Relaxed structures: I-42d CuAlTe2(001) on Fm-3m MgO(100)

1 cell of CuAlTe2(001) on 4 of MgO(100), with [100] along [011]; the film is strained by −1.7% and −1.7% in the plane and +2.2% along its normal. The learned potential PET-MAD placed the film on the substrate, for up to three pairs of terminations. DFT then relaxed up to 6 Å on each side of the interface, with the rest of the substrate held and the rest of the film rigid, and the same atoms of each slab alone.

The interface (7 Al, 7 Cu, 36 Mg, 36 O and 14 Te atoms), relaxed in r2SCAN+rVV10:
100
Lattice="5.9181 0 0 0 5.9181 0 0 0 56" pbc="T T F"
Mg 2.956 0 7.074
Mg 5.915 0 7.074
O 1.477 1.479 7.058
O 4.436 1.479 7.058
Mg 2.956 2.959 7.074
Mg 5.915 2.959 7.074
O 1.477 4.438 7.058
O 4.436 4.438 7.058
O 2.956 -0.001 9.181
O 5.915 -0.001 9.181
Mg 1.477 1.479 9.162
Mg 4.436 1.479 9.162
O 2.956 2.958 9.181
O 5.915 2.958 9.181
Mg 1.477 4.438 9.162
Mg 4.436 4.438 9.162
Mg 2.957 0 11.257
Mg 5.916 0 11.257
O 1.478 1.479 11.274
O 4.437 1.479 11.274
Mg 2.957 2.959 11.257
Mg 5.916 2.959 11.257
O 1.478 4.438 11.274
O 4.437 4.438 11.274
O 0 0 13.357
O 2.959 0 13.357
Mg 1.48 1.48 13.357
Mg 4.439 1.48 13.357
O 0 2.959 13.357
O 2.959 2.959 13.357
Mg 1.48 4.439 13.357
Mg 4.439 4.439 13.357
Mg 0 0 15.449
Mg 2.959 0 15.449
O 1.48 1.48 15.449
O 4.439 1.48 15.449
Mg 0 2.959 15.449
Mg 2.959 2.959 15.449
O 1.48 4.439 15.449
O 4.439 4.439 15.449
O 0 0 17.542
O 2.959 0 17.542
Mg 1.48 1.48 17.542
Mg 4.439 1.48 17.542
O 0 2.959 17.542
O 2.959 2.959 17.542
Mg 1.48 4.439 17.542
Mg 4.439 4.439 17.542
Mg 2.957 0.003 19.643
Mg 5.916 0.003 19.642
O 1.477 1.483 19.644
O 4.437 1.483 19.644
Mg 2.957 2.962 19.642
Mg 5.916 2.962 19.643
O 1.477 4.441 19.644
O 4.436 4.442 19.645
O 2.954 0.007 21.742
O 5.915 0.007 21.743
Mg 1.474 1.487 21.745
Mg 4.435 1.485 21.749
O 2.954 2.964 21.742
O 5.914 2.965 21.745
Mg 1.475 4.444 21.75
Mg 4.435 4.445 21.747
Mg 2.957 0.004 23.831
Mg 5.908 0.002 23.83
Mg 2.96 2.971 23.827
Mg 5.903 2.977 23.845
O 1.475 1.487 23.874
O 4.431 1.484 23.866
O 1.477 4.449 23.866
O 4.43 4.449 23.866
Te 0.839 2.161 26.906
Cu 1.34 3.621 28.859
Al 5.493 1.694 28.981
Te 3.423 2.711 30.22
Te 0.568 5.569 30.299
Cu 1.997 1.219 31.769
Al 4.895 4.168 31.823
Te 0.503 2.65 33.328
Te 3.449 5.714 33.327
Cu 4.935 1.224 34.854
Al 1.975 4.182 34.855
Te 3.512 2.713 36.386
Te 0.449 5.661 36.383
Al 1.979 1.227 37.91
Cu 4.941 4.187 37.91
Te 0.49 2.755 39.437
Te 3.462 5.609 39.438
Al 4.934 1.223 40.966
Cu 1.976 4.183 40.965
Te 3.408 2.702 42.493
Te 0.553 5.672 42.497
Cu 1.981 1.247 44.049
Al 4.93 4.16 44.009
Te 3.555 5.768 45.544
Te 0.495 2.68 45.584
Al 1.545 4.713 46.844
Cu 5.546 0.621 46.97
Te 0.852 5.742 48.956

The strained slab of I-42d CuAlTe2(001) alone (7 Al, 7 Cu and 14 Te atoms), relaxed in r2SCAN+rVV10:
28
Lattice="5.9181 0 0 0 5.9181 0 0 0 35.84" pbc="T T F"
Te 0.56 2.423 6.876
Cu 1.306 3.687 8.871
Al 5.397 1.742 8.963
Te 3.363 2.788 10.237
Te 0.525 5.658 10.296
Cu 1.939 1.301 11.784
Al 4.846 4.258 11.825
Te 0.448 2.735 13.334
Te 3.394 5.798 13.333
Cu 4.879 1.308 14.86
Al 1.92 4.267 14.861
Te 3.457 2.798 16.392
Te 0.394 5.746 16.389
Al 1.924 1.312 17.916
Cu 4.886 4.272 17.916
Te 0.434 2.839 19.443
Te 3.407 5.694 19.444
Al 4.879 1.308 20.972
Cu 1.92 4.267 20.971
Te 3.353 2.787 22.499
Te 0.497 5.757 22.503
Al 4.874 4.245 24.015
Cu 1.926 1.332 24.055
Te 3.5 5.853 25.55
Te 0.44 2.764 25.59
Al 1.49 4.797 26.849
Cu 5.491 0.706 26.975
Te 0.797 5.826 28.962
